Relaxed structures: amorphous SiO2/HfO2 with an oxide layer of 75% Gd and 25% Y

Each slab has the added oxide between SiO2 below and HfO2 above. Learned potentials melted, quenched and relaxed it. DFT then relaxed only its middle, for up to 12 steps.

A slab (Gd6Hf24O108Si24Y2), relaxed in r2SCAN:
164
Lattice="10.5 0 0 0 10.5 0 0 0 30" pbc="T T F"
O 2.996 5.014 5.375
O 5.246 6.572 5.715
O 5.366 3.873 5.775
Si 4.455 5.193 6.077
O 0.257 4.085 6.339
O 7.318 8.254 6.31
Si 1.819 4.564 6.442
O 7.016 1.911 6.514
O 10.146 8.079 6.664
Si 5.887 7.631 6.8
O 3.101 0.407 6.896
Si 5.922 2.995 7.035
O 2.465 3.141 6.963
O 1.563 6.036 7.106
Si 8.675 8.676 7.148
O 4.772 8.794 7.053
O 8.685 10.321 7.196
Si 8.118 1.306 7.548
Si 0.922 7.451 7.545
O 2.119 8.527 7.482
Si 3.167 1.871 7.644
Si 3.418 9.474 7.629
O 9.255 2.443 7.659
O 4.248 5.209 7.735
O 4.739 2.2 7.792
Si 10.026 3.853 7.792
O 6.521 4.073 8.126
O 9.201 5.213 8.193
O 6.17 6.789 8.173
Si 5.619 5.339 8.646
O 8.483 7.932 8.573
O 0.644 3.569 8.946
O 7.323 1.287 8.963
O 0.328 7.123 9.038
O 2.486 1.594 9.099
Si 9.276 6.598 9.092
O 3.622 9.763 9.231
Si 2.495 0.216 10.005
O 5.269 5.249 10.185
O 2.735 4.263 10.335
Si 1.231 3.689 10.433
O 1.176 9.903 10.355
Si 7.546 1.382 10.56
O 8.868 6.424 10.633
O 8.352 0.041 11.087
O 8.242 2.755 11.118
O 1.157 2.296 11.244
O 0.213 4.642 11.241
Si 3.978 4.923 11.153
O 6.128 1.291 11.405
O 3.087 0.654 11.547
O 3.473 6.406 11.61
Si 9.765 5.765 11.854
Y 0.483 8.948 12.208
O 6.424 8.881 12.182
O 4.519 4.036 12.333
Si 1.918 1.524 12.437
Si 7.782 9.756 12.418
O 8.45 5.047 12.643
Si 8.336 3.376 12.663
O 0.086 6.807 12.697
Gd 4.418 9.665 12.801
Si 6.264 1.538 13.043
O 2.522 8.402 12.956
O 8.841 8.74 13.024
Si 3.294 6.958 13.132
O 0.963 0.439 13.197
O 6.885 2.994 13.364
Y 6.896 6.935 13.419
O 7.37 0.413 13.52
O 9.53 2.784 13.481
O 2.349 2.525 13.633
O 4.762 7.529 13.609
O 4.872 1.195 13.733
O 2.707 5.72 14.002
Gd 4.298 3.652 14.443
O 6.024 5.279 14.688
Gd 0.47 2.071 14.902
O 7.573 7.098 15.578
Hf 1.668 5.641 15.743
O 0.057 4.301 15.883
Si 6.844 5.673 16.026
O 2.346 7.513 15.972
O 2.853 4.204 16.252
O 4.931 2.476 16.368
O 7.94 4.521 16.372
O 1.729 1.524 16.656
O 9.325 2.233 16.727
Si 9.315 3.845 16.866
O 10.465 9.381 17.06
Gd 8.256 8.729 17.198
O 5.906 5.847 17.312
O 6.069 9.536 17.291
O 0.622 6.352 17.397
Hf 3.254 2.513 17.486
Hf 1.543 8.293 17.557
Gd 6.285 1.312 17.675
Gd 0.135 0.913 18.195
O 8.434 0.152 18.468
O 4.225 0.993 18.533
O 9.409 4.232 18.518
O 2.719 9.629 18.456
O 3.58 7.219 18.744
O 8.679 7.238 18.747
O 3.974 4.072 18.821
Hf 4.81 9.248 18.806
Hf 5.064 5.777 19.059
O 1.873 2.476 19.161
Hf 10.343 6.053 19.19
O 7.004 2.472 19.391
O 0.895 7.78 19.546
O 5.942 7.686 19.586
O 6.076 10.36 19.904
O 0.822 0.243 20.135
O 6.68 5.301 20.183
O 1.41 5.364 20.242
Hf 2.68 0.452 20.254
Hf 8.067 3.777 20.3
Hf 7.872 0.386 20.381
Hf 2.742 3.798 20.392
Hf 2.553 7.248 20.479
Hf 7.648 7.246 20.469
O 3.584 9.085 20.842
O 9.021 2.095 20.934
O 3.866 5.645 20.913
O 9.108 5.666 20.87
O 8.585 9.047 20.898
O 3.657 2.11 21.02
O 7.785 0.353 22.547
O 7.786 3.83 22.549
O 7.799 7.341 22.544
O 2.534 0.353 22.558
O 2.535 3.831 22.556
O 2.548 7.341 22.553
O 5.074 7.341 22.741
O 10.326 7.34 22.744
O 5.063 0.343 22.753
O 10.315 0.343 22.754
O 5.064 3.837 22.753
O 10.316 3.836 22.754
Hf 3.947 2.09 23.044
Hf 9.199 2.089 23.037
Hf 3.959 5.589 23.035
Hf 9.211 5.588 23.031
Hf 3.959 9.091 23.037
Hf 9.211 9.09 23.029
Hf 1.289 0.341 24.145
Hf 6.542 0.342 24.136
Hf 1.29 3.836 24.144
Hf 6.542 3.836 24.137
Hf 1.297 7.338 24.138
Hf 6.548 7.339 24.129
O 2.585 2.092 24.526
O 7.836 2.091 24.517
O 2.593 5.589 24.508
O 7.843 5.588 24.499
O 2.593 9.092 24.509
O 7.844 9.093 24.498
O 0.141 2.089 24.567
O 5.394 2.091 24.566
O 0.152 5.593 24.561
O 5.404 5.594 24.557
O 0.151 9.086 24.56
O 5.405 9.088 24.559

A slab (Gd6Hf24O108Si24Y2), relaxed in r2SCAN:
164
Lattice="10.5 0 0 0 10.5 0 0 0 29" pbc="T T F"
O 10.183 8.895 5.032
O 0.717 1.18 5.255
O 9.416 6.224 5.303
O 10.373 3.712 5.381
O 4.187 0.811 5.75
O 7.665 4.291 5.652
Si 0.645 10.102 5.727
O 5.076 3.48 5.795
Si 9.2 7.764 5.798
O 2.51 2.918 5.932
O 7.568 8.087 5.852
O 2.205 9.547 5.883
Si 9.216 4.729 5.957
Si 0.905 2.618 6.058
O 4.89 8.663 6.205
Si 3.995 2.358 6.324
Si 6.223 4.49 6.4
O 5.842 6.102 6.362
Si 3.746 9.859 6.423
Si 6.169 7.696 6.66
O 10.27 10.38 7.06
O 9.73 7.758 7.333
O 9.373 4.705 7.587
O 0.59 2.769 7.678
O 4.166 2.169 7.944
O 6.368 3.982 7.928
O 3.679 10.112 8.043
Si 9.988 9.17 8.074
O 6.127 0.39 8.225
O 6.428 7.874 8.284
Si 10.389 3.931 8.599
Si 4.596 0.791 8.706
O 0.977 9.071 8.694
O 8.571 9.499 8.751
O 1.197 4.906 8.851
Si 7.322 8.692 9.41
Si 6.752 3.821 9.51
Si 6.565 0.842 9.779
O 7.322 2.273 9.795
O 7.845 4.96 9.83
O 9.938 3.353 10.02
O 10.033 6.429 9.984
Si 1.039 5.843 10.139
O 4.971 1.098 10.239
O 1.996 7.123 10.218
Si 1.467 8.679 10.232
O 7.709 7.531 10.437
O 6.908 9.912 10.456
Si 8.556 6.189 10.572
O 5.649 4.059 10.693
O 2.708 9.592 10.752
O 1.362 1.948 11.35
Si 0.438 3.235 11.306
O 1.167 4.793 11.419
O 0.332 8.746 11.461
O 8.804 5.936 12.124
Si 5.613 4.109 12.328
O 3.946 7.904 12.27
Si 3.307 9.389 12.262
O 4.275 0.085 12.742
O 10.181 3.208 12.732
O 4.805 5.445 12.764
O 5.091 2.672 12.851
O 7.057 4.284 13.074
Si 0.454 8.749 13.127
O 1.995 9.419 13.283
Gd 0.805 1.37 13.432
Si 4.028 6.726 13.401
Si 8.027 5.534 13.475
Si 4.324 1.471 13.618
O 10.077 9.941 13.849
O 2.829 2.006 13.923
Y 0.839 4.943 13.883
O 0.213 7.384 13.934
O 2.63 6.128 13.951
O 7.399 6.746 14.284
O 9.246 5.022 14.428
O 4.537 7.522 14.723
O 4.894 1.148 15.105
O 0.695 3.001 15.149
O 8.354 1.213 15.621
Gd 9.084 3.29 15.838
Hf 9.668 10.2 15.945
O 1.136 0.415 16.039
Gd 9.436 6.902 15.955
O 8.107 8.907 15.992
Y 6.508 0.055 16.139
Gd 6.128 6.907 16.114
Gd 2.511 2.119 16.161
O 0.856 5.593 16.249
Gd 2.678 6.97 16.169
O 7.863 5.207 16.543
O 4.356 5.547 16.539
O 0.108 8.662 16.976
O 5.466 8.888 17.212
O 2.612 3.583 17.935
O 9.822 0.632 17.972
O 5.855 0.909 18.037
O 9.608 3.559 17.957
O 2.76 8.768 17.999
O 2.768 0.868 18.121
O 6.136 3.679 18.206
O 9.624 6.187 18.246
Hf 1.065 10.058 18.232
O 2.542 6.118 18.271
O 6.184 6.232 18.323
Hf 4.424 4.827 18.442
Hf 0.842 4.851 18.397
Hf 7.839 4.827 18.531
Hf 4.381 10.021 18.506
O 7.945 8.513 19.444
Hf 9.564 1.956 19.589
Hf 6.186 2.13 19.651
Hf 2.609 2.237 19.705
Hf 2.644 7.459 19.719
O 0.82 8.58 19.669
O 0.848 3.291 19.75
O 4.333 3.265 19.85
O 7.965 3.272 19.833
Hf 6.28 7.538 19.787
Hf 9.608 7.493 19.76
O 4.51 8.566 19.878
O 0.941 0.749 20.058
O 0.891 6.038 20.143
O 4.319 6.042 20.132
O 4.394 0.751 20.178
O 7.889 0.86 20.168
O 7.906 6.068 20.209
O 2.643 1.944 21.79
O 6.142 1.941 21.79
O 9.648 1.946 21.791
O 2.641 7.193 21.788
O 6.145 7.19 21.786
O 9.653 7.196 21.789
O 2.639 4.666 21.986
O 6.141 4.663 21.983
O 9.643 4.666 21.983
O 2.644 9.916 21.989
O 6.143 9.914 21.983
O 9.645 9.916 21.988
Hf 0.894 0.531 22.276
Hf 4.392 0.53 22.275
Hf 7.892 0.528 22.275
Hf 0.891 5.783 22.272
Hf 4.39 5.778 22.268
Hf 7.891 5.778 22.27
Hf 2.639 3.193 23.375
Hf 6.139 3.192 23.375
Hf 9.642 3.195 23.375
Hf 2.643 8.442 23.375
Hf 6.143 8.44 23.373
Hf 9.645 8.444 23.377
O 0.892 1.901 23.748
O 4.391 1.897 23.748
O 7.888 1.897 23.746
O 0.892 7.149 23.749
O 4.394 7.145 23.742
O 7.893 7.147 23.742
O 0.888 4.344 23.802
O 4.391 4.338 23.796
O 7.89 4.339 23.797
O 0.894 9.592 23.805
O 4.394 9.586 23.8
O 7.891 9.588 23.801

A slab (Gd6Hf24O108Si24Y2), relaxed in r2SCAN:
164
Lattice="10.5 0 0 0 10.5 0 0 0 29" pbc="T T F"
O 1.71 0.561 5.158
O 2.025 3.406 5.285
O 2.77 6.049 5.548
O 9.518 6.581 5.538
O 8.828 3.955 5.596
O 10.242 9.147 5.632
O 4.935 7.755 5.661
O 2.35 8.626 5.666
Si 1.447 2 5.879
O 10.325 1.927 6.002
Si 1.227 9.735 6.001
O 7.623 1.511 6.106
Si 3.375 7.465 6.116
O 7.717 8.217 6.212
Si 2.111 4.739 6.262
Si 9.323 7.994 6.32
Si 8.882 2.516 6.373
Si 9.522 5.212 6.38
Si 6.15 8.318 6.632
O 5.924 9.937 6.725
O 0.576 4.932 6.76
Si 6.875 0.625 7.273
O 2.175 1.933 7.336
O 3.033 4.495 7.557
O 1.116 10.161 7.591
O 8.635 5.38 7.748
O 3.365 7.484 7.742
O 9.944 7.774 7.826
O 8.842 2.826 7.971
O 5.944 7.46 8.012
O 8.086 10.448 8.118
O 5.98 1.523 8.265
Si 1.67 0.915 8.488
Si 8.258 4.146 8.723
Si 4.543 7.228 8.831
O 6.67 3.954 8.946
Si 3.327 4.41 9.073
O 2.976 0.267 9.331
Si 5.758 2.668 9.361
O 4.223 3.141 9.367
O 4.148 5.782 9.543
O 1.025 1.796 9.699
Si 8.326 10.01 9.729
O 1.993 4.329 10.002
O 4.117 8.333 9.977
O 9.038 4.462 10.095
O 9.853 9.624 10.091
Si 3.177 9.631 10.426
O 7.285 8.907 10.47
O 8.081 0.856 10.653
Si 1.5 2.936 10.746
O 1.801 8.867 10.834
O 5.951 2.216 10.9
Si 0.254 9.144 11.344
O 5.704 6.844 11.466
Si 9.305 3.992 11.581
Y 3.502 6.636 11.591
Si 7.263 1.742 11.73
O 0.205 3.185 11.688
O 10.477 7.569 11.72
O 2.748 2.669 11.801
Si 6.776 8.01 11.751
O 3.865 10.021 11.853
O 8.093 3.098 12.094
O 9.523 5.223 12.623
O 8.044 7.452 12.627
O 0.14 10.114 12.613
Si 9.539 6.859 12.794
O 2.625 5.15 12.919
O 6.05 8.976 12.917
O 6.921 1.168 13.181
Si 2.76 3.525 13.206
Si 4.413 9.229 13.174
O 3.727 7.765 13.477
O 4.078 3.507 14.126
O 1.635 2.765 14.162
O 10.157 6.962 14.277
Gd 0.025 0.879 14.445
O 4.428 10.175 14.447
O 9.24 2.654 14.874
Gd 0.017 4.487 14.921
Gd 6.737 10.378 14.852
Y 3.782 5.845 14.979
Gd 3.534 1.615 15.328
O 8.904 10.03 15.477
O 1.736 0.393 15.732
Gd 7.306 3.44 15.685
O 1.865 5.413 15.78
O 5.605 5.197 15.879
O 8.726 5.22 15.914
O 5.633 1.298 16.124
Gd 9.277 7.823 16.054
O 7.8 1.892 17.378
O 3.672 6.624 17.401
O 7.637 7.039 17.44
O 0.07 9.268 17.415
O 7.01 9.675 17.411
O 0.139 4.115 17.482
O 3.565 4.101 17.522
O 3.624 9.391 17.479
O 0.099 1.323 17.592
O 3.46 1.397 17.589
O 0.053 6.678 17.559
Hf 1.784 0.026 17.727
Hf 8.905 0.172 17.738
O 7.133 4.336 17.796
Hf 1.864 5.28 17.806
Hf 5.213 0.092 17.856
Hf 5.254 5.213 17.866
Hf 8.94 5.309 17.972
Hf 3.638 7.953 18.981
Hf 7.157 8.088 19.05
Hf 0.136 2.677 19.066
Hf 3.561 2.727 19.101
Hf 7.245 2.752 19.125
Hf 0.132 8 19.106
O 1.87 9.045 19.215
O 8.866 9.147 19.187
O 5.32 3.739 19.304
O 1.846 3.817 19.313
O 5.355 9.057 19.267
O 5.461 1.276 19.427
O 8.965 3.836 19.406
O 5.448 6.563 19.41
O 1.838 1.268 19.503
O 1.907 6.548 19.451
O 8.853 1.289 19.556
O 8.904 6.593 19.582
O 0.13 2.419 21.16
O 3.636 2.415 21.166
O 7.136 2.422 21.171
O 0.135 7.665 21.156
O 3.644 7.663 21.161
O 7.151 7.67 21.165
O 0.137 10.391 21.35
O 0.14 5.136 21.357
O 3.641 5.136 21.361
O 7.14 5.142 21.368
O 3.643 10.388 21.353
O 7.141 10.392 21.36
Hf 1.889 1.003 21.639
Hf 8.889 1.01 21.645
Hf 1.89 6.249 21.643
Hf 5.391 6.254 21.65
Hf 8.893 6.258 21.647
Hf 5.391 1.006 21.651
Hf 0.136 3.666 22.749
Hf 0.141 8.918 22.739
Hf 3.642 8.917 22.744
Hf 7.146 8.92 22.75
Hf 3.637 3.665 22.753
Hf 7.138 3.672 22.757
O 1.881 2.369 23.114
O 5.384 2.372 23.127
O 8.889 2.377 23.123
O 1.89 7.622 23.109
O 5.396 7.622 23.12
O 8.9 7.626 23.122
O 1.888 4.813 23.177
O 5.385 4.815 23.181
O 8.89 4.82 23.178
O 1.892 10.063 23.164
O 5.391 10.063 23.174
O 8.894 10.07 23.171

A slab (Gd6Hf24O108Si24Y2), relaxed in r2SCAN:
164
Lattice="10.5 0 0 0 10.5 0 0 0 30" pbc="T T F"
O 8.546 9.016 5.435
O 9.991 1.163 5.632
O 8.214 6.169 5.665
O 1.482 3.083 6.06
O 9.409 3.753 6.078
Si 7.879 7.685 6.199
Si 9.007 10.452 6.187
O 6.736 4.058 6.261
O 2.165 5.665 6.344
O 7.59 0.715 6.403
Si 10.462 2.546 6.421
O 6.249 7.796 6.354
Si 8.198 4.75 6.508
O 3.49 7.952 6.647
O 4.088 3.887 6.681
Si 2.477 4.132 6.828
O 5.176 10.099 6.87
Si 4.969 8.501 7.092
Si 2.273 7.023 7.242
Si 5.566 3.624 7.309
O 0.841 7.789 7.291
Si 6.334 0.602 7.422
O 9.816 9.944 7.512
O 5.664 2.043 7.622
O 8.616 7.689 7.636
O 10.492 2.224 8.004
Si 10.016 8.405 8.013
O 8.33 4.993 8.124
O 2.137 4.033 8.413
O 5.89 4.426 8.708
O 4.992 8.235 8.681
O 6.987 0.029 8.787
O 2.608 6.528 8.767
Si 9.6 2.555 9.449
Si 7.31 4.896 9.389
Si 3.767 7.5 9.597
O 10.309 8.225 9.553
O 9.125 1.09 9.938
O 8.253 3.497 9.873
Si 1.566 4.111 9.939
Si 7.822 0.172 10.173
O 0.388 3.048 10.29
O 0.898 5.502 10.449
O 7.12 6.068 10.427
O 2.906 8.663 10.381
O 4.548 6.608 10.672
O 8.391 9.318 10.891
O 2.783 3.809 10.95
Si 9.781 8.503 11.043
O 6.776 0.823 11.194
Si 5.908 6.339 11.529
O 4.939 2.675 11.725
O 0.536 9.354 11.7
O 9.781 7.06 11.803
Si 2.046 8.699 11.769
Si 0.635 6.13 11.923
Si 3.428 3.045 12.18
Si 6.017 1.636 12.316
O 1.857 7.173 12.274
O 5.763 5.063 12.441
O 6.27 7.633 12.431
O 2.671 1.618 12.494
O 2.836 9.516 12.916
O 5.006 0.551 13.118
O 0.646 5.05 13.113
Si 3.364 0.453 13.386
O 6.976 2.258 13.434
O 3.361 3.826 13.63
Si 6.805 7.78 13.973
O 8.31 8.322 14.005
Gd 5.548 4.445 14.453
Hf 1.577 4.322 14.732
O 5.798 8.783 14.808
O 6.483 6.421 14.873
O 3.253 0.675 14.985
Gd 8.651 2.383 15.125
Gd 5.885 0.453 15.284
O 0.119 1.145 15.333
Gd 9.606 9.467 15.294
O 8.007 0.364 15.592
O 10.286 4.007 15.625
O 6.434 2.828 15.791
O 2.423 5.69 15.778
O 1.276 9.363 16.223
O 2.158 2.995 16.315
Hf 1.734 0.788 16.419
Y 5.262 7.509 16.611
O 5.002 5.035 16.716
O 9.503 7.82 16.859
Gd 1.414 7.357 17.144
O 5.152 9.965 17.065
O 8.513 2.943 17.41
Hf 3.355 4.258 17.469
Hf 10.464 3.467 17.608
O 4.497 2.549 17.811
Hf 6.479 3.211 17.753
Si 8.553 7.268 18.03
O 3.49 7.574 17.961
O 6.924 7.625 18.041
O 0.584 1.624 18.112
O 1.386 4.919 18.061
O 8.834 5.702 18.302
O 2.782 0.465 18.366
Hf 4.808 0.541 18.574
O 6.628 1.463 18.746
O 1.247 8.131 19.192
O 6.513 4.576 19.256
O 3.706 4.611 19.443
O 8.797 8.195 19.394
O 10.064 3.605 19.628
O 5.019 9.437 19.767
Hf 1.524 0.957 19.922
Hf 3.277 8.178 19.928
Gd 8.525 1.253 20.065
Hf 6.7 8.274 20.126
Y 1.447 4.799 20.249
Hf 8.616 4.888 20.22
O 5.011 7.016 20.261
O 10.357 10.393 20.299
Hf 5.18 5.14 20.595
O 10.188 6.246 20.636
Hf 10.405 8.256 20.611
O 2.045 2.713 20.739
O 2.437 9.884 20.813
O 7.496 9.944 20.846
O 7.761 3.127 20.898
O 7.359 6.436 20.886
O 2.464 6.612 20.908
O 3.762 1.24 22.436
O 9.014 1.243 22.445
O 3.761 4.744 22.438
O 9.011 4.746 22.445
O 3.763 8.243 22.436
O 9.014 8.242 22.444
O 1.235 1.248 22.636
O 6.487 1.25 22.636
O 1.233 4.747 22.633
O 6.486 4.749 22.636
O 1.236 8.247 22.635
O 6.487 8.249 22.638
Hf 2.349 2.998 22.921
Hf 7.601 2.998 22.928
Hf 2.35 6.497 22.921
Hf 7.601 6.498 22.93
Hf 2.351 9.997 22.921
Hf 7.602 9.998 22.929
Hf 5.013 1.246 24.021
Hf 10.266 1.247 24.028
Hf 5.014 4.747 24.022
Hf 10.266 4.747 24.027
Hf 5.014 8.247 24.023
Hf 10.266 8.246 24.027
O 0.912 2.998 24.449
O 3.719 2.995 24.391
O 6.16 2.998 24.449
O 8.97 2.999 24.401
O 0.914 6.496 24.448
O 3.721 6.499 24.393
O 6.161 6.497 24.45
O 8.971 6.499 24.403
O 0.913 9.998 24.448
O 3.721 9.995 24.394
O 6.16 10 24.449
O 8.972 9.995 24.402

A slab (Gd6Hf24O108Si24Y2), relaxed in r2SCAN:
164
Lattice="10.5 0 0 0 10.5 0 0 0 29" pbc="T T F"
O 1.194 2.421 5.018
O 9.444 0.815 5.378
O 3.773 2.955 5.443
O 1.853 4.984 5.401
O 1.628 7.661 5.496
Si 2.246 3.444 5.736
O 3.962 6.274 5.722
O 5.391 8.342 5.652
O 7.312 9.922 5.677
O 5.031 0.62 5.792
Si 0.433 1.247 5.84
O 1.341 10.381 5.797
O 9.752 8.802 5.966
Si 2.404 6.354 6.091
O 6.418 5.698 6.223
Si 0.856 8.887 6.234
Si 8.786 10.09 6.229
Si 5.823 9.786 6.266
Si 4.861 2.137 6.35
O 6.269 3.005 6.362
Si 5.295 6.881 6.366
Si 6.443 4.4 7.215
O 0.125 1.775 7.343
O 2.088 3.343 7.335
O 2.34 6.485 7.72
O 1.108 8.76 7.832
O 8.699 10.322 7.845
O 4.353 1.982 7.902
O 5.719 9.681 7.894
O 5.27 7.155 7.967
O 5.158 4.375 8.211
O 7.704 4.504 8.246
Si 0.986 2.712 8.323
Si 1.553 7.498 8.733
Si 5.941 8.342 8.823
O 0.121 3.906 8.971
O 0.185 6.699 9.045
Si 4.53 3.123 9.076
O 7.516 8.344 9.161
Si 8.284 9.799 9.318
O 1.499 1.711 9.481
Si 0.121 5.266 9.839
Si 7.807 4.425 9.884
O 3.19 10.259 9.853
O 7.291 0.367 10.03
O 5.611 2.432 10.041
O 3.271 3.63 10.004
O 2.515 7.764 10.002
O 5.131 8.515 10.196
O 9.497 9.472 10.345
O 8.043 2.923 10.441
O 9.076 5.323 10.372
Si 2.195 0.795 10.611
Si 3.584 8.887 10.569
O 6.603 5.091 10.726
Si 6.905 1.777 10.755
O 1.02 5.592 11.109
O 1.139 10.417 11.446
O 3.175 1.618 11.617
Si 2.757 3.218 11.587
Si 10.028 10.28 11.703
O 9.33 1.169 11.905
O 1.223 3.13 12.083
Gd 9.761 6.961 12.139
O 3.595 8.736 12.145
Si 6.528 5.874 12.159
O 7.506 7.178 12.221
O 6.507 1.515 12.277
Gd 2.812 6.445 12.294
O 5.072 6.487 12.299
O 3.592 4.193 12.548
Gd 5.793 8.674 12.846
O 9.854 9.229 12.926
Gd 9.836 2.807 13.246
O 1.071 7.361 13.243
O 9.358 5.126 13.305
O 6.815 4.875 13.482
Si 6.269 1.455 13.922
O 5.609 10.491 14.195
O 5.074 2.51 14.337
O 3.337 6.183 14.342
Hf 4.504 4.468 14.477
Si 8.218 5.145 14.477
Hf 0.824 8.939 14.475
O 7.73 1.603 14.591
O 2.464 9.955 14.624
O 5.566 7.948 14.773
O 0.31 1.818 14.869
Gd 2.486 1.79 14.96
O 8.04 6.592 15.171
O 8.637 4.01 15.533
O 2.866 4.012 15.562
O 5.452 5.281 15.946
O 0.928 7.487 15.928
Gd 4.421 9.52 15.941
O 10.082 9.71 15.87
Hf 2.413 6.117 16.105
Hf 6.429 6.941 16.285
Y 9.134 1.203 16.351
O 3.274 0.901 16.737
O 3.681 7.535 16.706
O 6.404 8.787 17.25
Hf 0.002 8.639 17.577
Y 8.549 4.14 17.818
O 7.379 2.31 17.878
O 10.248 2.34 17.88
O 7.245 5.935 17.901
O 2.04 5.996 18.056
O 1.786 9.295 18.098
O 8.913 9.739 18.258
O 10.025 6.966 18.473
Hf 3.149 0.504 18.657
Hf 3.223 7.744 18.716
O 4.368 9.452 18.793
Hf 7.147 9.38 19.007
O 4.448 1.926 19.052
O 4.63 6.452 19.122
Hf 6.247 2.292 19.531
O 9.834 4.357 19.576
Hf 0.731 5.887 19.642
Hf 0.547 2.686 19.698
Hf 6.36 6.018 19.68
O 1.759 1.052 19.964
O 6.983 4.129 20.031
O 7.066 0.584 20.067
O 1.835 4.12 20.078
O 7.253 7.746 20.094
O 1.921 7.485 20.185
O 0.611 2.433 21.773
O 5.861 2.432 21.775
O 0.61 5.935 21.772
O 5.859 5.935 21.773
O 0.61 9.435 21.771
O 5.859 9.433 21.772
O 3.139 2.426 21.969
O 8.388 2.428 21.97
O 3.138 5.925 21.969
O 8.389 5.926 21.971
O 3.138 9.426 21.969
O 8.388 9.426 21.968
Hf 2.025 0.676 22.258
Hf 7.275 0.676 22.257
Hf 2.026 4.176 22.257
Hf 7.276 4.178 22.258
Hf 2.026 7.676 22.255
Hf 7.276 7.676 22.257
Hf 4.611 2.425 23.359
Hf 9.862 2.427 23.359
Hf 4.611 5.926 23.358
Hf 9.862 5.926 23.357
Hf 4.611 9.425 23.357
Hf 9.861 9.426 23.358
O 0.657 0.681 23.731
O 5.907 0.678 23.729
O 0.657 4.182 23.727
O 5.906 4.18 23.73
O 0.657 7.681 23.728
O 5.906 7.681 23.73
O 3.466 0.675 23.783
O 8.716 0.676 23.782
O 3.465 4.175 23.784
O 8.716 4.176 23.786
O 3.466 7.675 23.781
O 8.717 7.676 23.783

A slab (Gd6Hf24O108Si24Y2), relaxed in r2SCAN:
164
Lattice="10.5 0 0 0 10.5 0 0 0 29" pbc="T T F"
O 4.05 3.231 5.137
O 6.595 4.036 5.209
O 1.349 4.02 5.389
O 7.47 6.649 5.4
O 6.12 1.372 5.546
O 3.249 5.728 5.619
O 5.039 7.69 5.555
Si 5.555 2.891 5.721
O 9.084 4.483 5.808
O 6.96 9.418 5.756
Si 2.902 4.169 5.869
Si 7.578 5.099 5.974
Si 6.583 7.89 6.036
O 8.576 0.774 6.228
Si 0.034 3.964 6.374
Si 3.808 7.034 6.384
Si 7.029 0.372 6.482
O 2.605 8.134 6.493
O 0.534 10.145 6.725
O 0.008 2.388 6.761
Si 9.966 0.881 7.038
O 5.448 2.96 7.328
Si 1.488 8.949 7.379
O 2.979 3.756 7.46
O 6.995 5.216 7.509
O 0.316 5.029 7.565
O 6.71 7.757 7.66
O 4.504 6.445 7.758
O 0.514 7.755 7.935
O 6.599 0.377 8.107
Si 6.077 6.374 8.227
Si 4.164 3.02 8.285
O 2.411 9.719 8.465
O 9.461 0.794 8.568
Si 0.559 6.25 8.576
O 3.743 1.508 8.693
O 2.02 5.975 9.22
Si 2.611 0.567 9.364
O 1.266 1.438 9.388
O 4.295 4.171 9.498
O 9.86 6.055 9.641
Si 6.787 0.014 9.689
O 6.245 6.409 9.829
Si 10.297 1.064 9.961
O 7.291 8.976 10.01
Si 2.983 5.123 10.202
O 5.342 0.142 10.338
O 7.31 3.648 10.449
O 7.681 1.006 10.614
O 9.751 2.368 10.752
Si 6.857 7.618 10.787
O 2.993 0.206 10.909
O 10.438 10.268 10.915
Si 8.166 2.502 11.122
O 2.308 3.968 11.077
O 3.796 6.185 11.1
Si 9.662 6.433 11.192
Gd 5.618 4.478 11.441
O 0.138 7.704 11.388
O 8.126 6.883 11.47
Si 4.452 0.705 11.595
O 4.579 2.316 11.771
O 5.822 7.854 11.98
Si 10.48 9.146 12.132
O 9.954 5.21 12.199
Y 3.525 8.27 12.235
O 7.981 2.766 12.727
O 4.688 10.127 12.77
Hf 2.958 3.408 12.91
O 1.401 9.263 12.958
O 9.179 9.318 13.059
O 4.481 4.604 13.416
Gd 6.911 9.377 13.495
O 1.447 4.377 13.73
Si 0.062 5.179 13.731
O 2.758 1.724 13.826
O 7.035 0.831 14.149
O 0.196 6.795 14.087
Si 8.066 2.009 14.178
O 3.432 7.54 14.199
Gd 1.083 0.547 14.453
O 9.627 1.685 14.515
O 9.575 4.659 14.894
Gd 4.483 5.877 15.346
Hf 1.62 7.568 15.253
O 6.974 8.384 15.394
O 7.729 2.94 15.521
Gd 8.762 6.863 15.732
O 1.447 9.472 15.944
O 1.319 2.088 16.05
O 6.809 5.495 15.961
O 2.412 5.923 16.02
O 5.103 3.608 16.073
O 4.73 0.037 16.312
Hf 10.09 2.882 16.299
Si 6.669 3.868 16.309
Y 3.569 1.944 16.553
O 0.234 7.258 16.764
Hf 5.957 9.315 17.088
O 5.176 7.261 17.445
O 10.395 4.435 17.469
O 7.375 0.016 17.663
O 2.703 4.049 17.802
O 8.022 7.321 17.765
O 9.547 1.9 17.93
O 7.165 4.012 17.871
O 2.508 7.619 17.929
O 2.498 0.48 17.966
Hf 1.423 5.714 17.955
Hf 1.436 9.322 18.031
Hf 6.589 5.96 18.233
O 4.66 2.162 18.611
O 10.129 9.412 18.834
O 4.919 9.328 18.982
Hf 8.551 0.453 19.133
Gd 9.097 3.889 19.288
O 10.473 6.215 19.317
Hf 3.918 7.499 19.346
Hf 3.744 3.847 19.425
O 5.024 5.617 19.404
Hf 3.787 0.548 19.472
Hf 9.122 7.628 19.459
O 2.556 5.745 19.796
O 7.802 5.851 19.85
O 2.511 9.226 19.888
O 7.845 2.147 19.95
O 2.597 2.25 20.024
O 7.816 9.186 19.962
O 3.747 0.49 21.544
O 8.995 0.49 21.537
O 3.744 3.986 21.545
O 8.993 3.987 21.539
O 3.742 7.484 21.538
O 8.991 7.486 21.533
O 1.217 0.489 21.738
O 6.464 0.485 21.735
O 1.214 3.987 21.738
O 6.463 3.984 21.737
O 1.21 7.487 21.727
O 6.462 7.486 21.727
Hf 2.33 2.239 22.029
Hf 7.579 2.236 22.022
Hf 2.328 5.739 22.022
Hf 7.577 5.736 22.016
Hf 2.328 9.236 22.02
Hf 7.577 9.236 22.014
Hf 4.992 0.483 23.129
Hf 10.241 0.486 23.125
Hf 4.991 3.985 23.13
Hf 10.239 3.987 23.127
Hf 4.991 7.484 23.122
Hf 10.239 7.486 23.119
O 3.693 2.239 23.508
O 6.136 2.233 23.548
O 8.942 2.239 23.499
O 0.883 5.739 23.546
O 3.692 5.739 23.5
O 6.136 5.737 23.544
O 8.94 5.742 23.495
O 0.885 9.233 23.544
O 3.694 9.235 23.494
O 6.137 9.232 23.544
O 8.943 9.237 23.49
O 0.884 2.237 23.552
